Relaxed structures from a DFT study of CH2CH adsorbed on Pt(111)

They can include metastable forms and reference structures, such as a clean host or a free molecule. Learned potentials proposed many of the starting structures, and made any amorphous part.

A slab (C2H3Pt76), relaxed in rev-vdW-DF2 with the first 38 atoms held:
81
Lattice="12.1874 0 0 -6.0937 10.5546 0 0 0 22.5" pbc="T T F"
Pt 0 0 6
Pt 4.811 0.555 6
Pt 9.622 1.111 6
Pt 2.245 1.667 6
Pt 7.056 2.222 6
Pt -0.321 2.777 6
Pt 4.49 3.333 6
Pt 9.301 3.889 6
Pt 1.924 4.444 6
Pt 6.735 5 6
Pt -0.641 5.555 6
Pt 4.169 6.111 6
Pt -3.207 6.666 6
Pt 1.604 7.222 6
Pt 6.414 7.777 6
Pt -0.962 8.333 6
Pt 3.849 8.888 6
Pt -3.528 9.444 6
Pt 1.283 9.999 6
Pt 3.207 0.37 8.283
Pt 8.018 0.926 8.283
Pt 0.641 1.481 8.283
Pt 5.452 2.037 8.283
Pt 10.263 2.592 8.283
Pt 2.886 3.148 8.283
Pt 7.697 3.703 8.283
Pt 0.321 4.259 8.283
Pt 5.132 4.814 8.283
Pt -2.245 5.37 8.283
Pt 2.566 5.925 8.283
Pt 7.377 6.481 8.283
Pt 0 7.036 8.283
Pt 4.811 7.592 8.283
Pt -2.566 8.147 8.283
Pt 2.245 8.703 8.283
Pt -5.132 9.258 8.283
Pt -0.321 9.814 8.283
Pt 4.49 10.369 8.283
Pt 1.609 0.177 10.535
Pt 6.423 0.737 10.536
Pt 3.852 1.846 10.534
Pt 8.669 2.408 10.538
Pt 6.085 3.514 10.535
Pt 8.339 5.177 10.537
Pt 5.758 6.285 10.537
Pt 3.208 7.406 10.539
Pt -4.163 7.948 10.532
Pt 0.65 8.513 10.537
Pt 5.457 9.079 10.534
Pt -1.917 9.612 10.535
Pt 2.905 10.197 10.543
Pt 11.251 1.329 10.581
Pt 1.283 2.966 10.57
Pt -1.268 4.07 10.576
Pt 3.492 4.62 10.581
Pt 0.964 5.728 10.577
Pt -1.582 6.819 10.568
Pt 4.839 0.547 12.83
Pt 9.654 1.126 12.841
Pt 2.296 1.607 12.815
Pt 7.072 2.221 12.827
Pt 4.511 3.318 12.837
Pt 9.294 3.887 12.822
Pt 6.73 5.002 12.828
Pt 4.161 6.095 12.84
Pt -3.22 6.671 12.833
Pt 1.623 7.24 12.822
Pt 6.416 7.768 12.823
Pt -0.951 8.35 12.834
Pt 3.865 8.889 12.829
Pt -3.515 9.426 12.831
Pt 1.305 10.011 12.828
Pt -6.078 10.536 12.836
Pt -0.684 5.624 12.947
Pt -0.278 2.756 12.989
Pt 1.944 4.409 12.985
C 0.637 3.848 14.476
C -0.207 4.986 14.876
H 1.116 3.209 15.237
H -1.136 4.71 15.399
H 0.326 5.795 15.4

A slab (C2H3Pt76), relaxed in rev-vdW-DF2 with the first 38 atoms held:
81
Lattice="12.1874 0 0 -6.0937 10.5546 0 0 0 22.5" pbc="T T F"
Pt 0 0 6
Pt 4.811 0.555 6
Pt 9.622 1.111 6
Pt 2.245 1.667 6
Pt 7.056 2.222 6
Pt -0.321 2.777 6
Pt 4.49 3.333 6
Pt 9.301 3.889 6
Pt 1.924 4.444 6
Pt 6.735 5 6
Pt -0.641 5.555 6
Pt 4.169 6.111 6
Pt -3.207 6.666 6
Pt 1.604 7.222 6
Pt 6.414 7.777 6
Pt -0.962 8.333 6
Pt 3.849 8.888 6
Pt -3.528 9.444 6
Pt 1.283 9.999 6
Pt 3.207 0.37 8.283
Pt 8.018 0.926 8.283
Pt 0.641 1.481 8.283
Pt 5.452 2.037 8.283
Pt 10.263 2.592 8.283
Pt 2.886 3.148 8.283
Pt 7.697 3.703 8.283
Pt 0.321 4.259 8.283
Pt 5.132 4.814 8.283
Pt -2.245 5.37 8.283
Pt 2.566 5.925 8.283
Pt 7.377 6.481 8.283
Pt 0 7.036 8.283
Pt 4.811 7.592 8.283
Pt -2.566 8.147 8.283
Pt 2.245 8.703 8.283
Pt -5.132 9.258 8.283
Pt -0.321 9.814 8.283
Pt 4.49 10.369 8.283
Pt 6.409 0.743 10.537
Pt 11.227 1.302 10.538
Pt 8.641 2.413 10.54
Pt -1.28 4.07 10.538
Pt 8.334 5.182 10.533
Pt 5.778 6.299 10.534
Pt -1.584 6.837 10.538
Pt 3.211 7.408 10.534
Pt -4.158 7.969 10.533
Pt 0.65 8.505 10.537
Pt 5.463 9.084 10.536
Pt -1.915 9.625 10.538
Pt 2.885 10.19 10.535
Pt 1.623 0.215 10.568
Pt 3.846 1.861 10.577
Pt 1.296 2.964 10.577
Pt 6.056 3.518 10.581
Pt 3.527 4.622 10.57
Pt 0.99 5.707 10.58
Pt 12.183 0.006 12.832
Pt 4.829 0.55 12.821
Pt 9.615 1.13 12.826
Pt 7.042 2.244 12.84
Pt -0.333 2.79 12.823
Pt 9.305 3.906 12.828
Pt 6.757 5.022 12.838
Pt -0.61 5.557 12.841
Pt 4.206 6.187 12.814
Pt -3.188 6.672 12.823
Pt 1.618 7.25 12.839
Pt 6.435 7.798 12.83
Pt -0.946 8.33 12.831
Pt 3.854 8.923 12.828
Pt -3.512 9.43 12.83
Pt 1.289 10.017 12.829
Pt 2.221 1.597 12.952
Pt 4.5 3.384 12.985
Pt 1.958 4.483 12.987
C 3.1 3.636 14.477
C 2.542 2.335 14.877
H 3.416 4.368 15.239
H 3.247 1.671 15.401
H 1.574 2.39 15.4
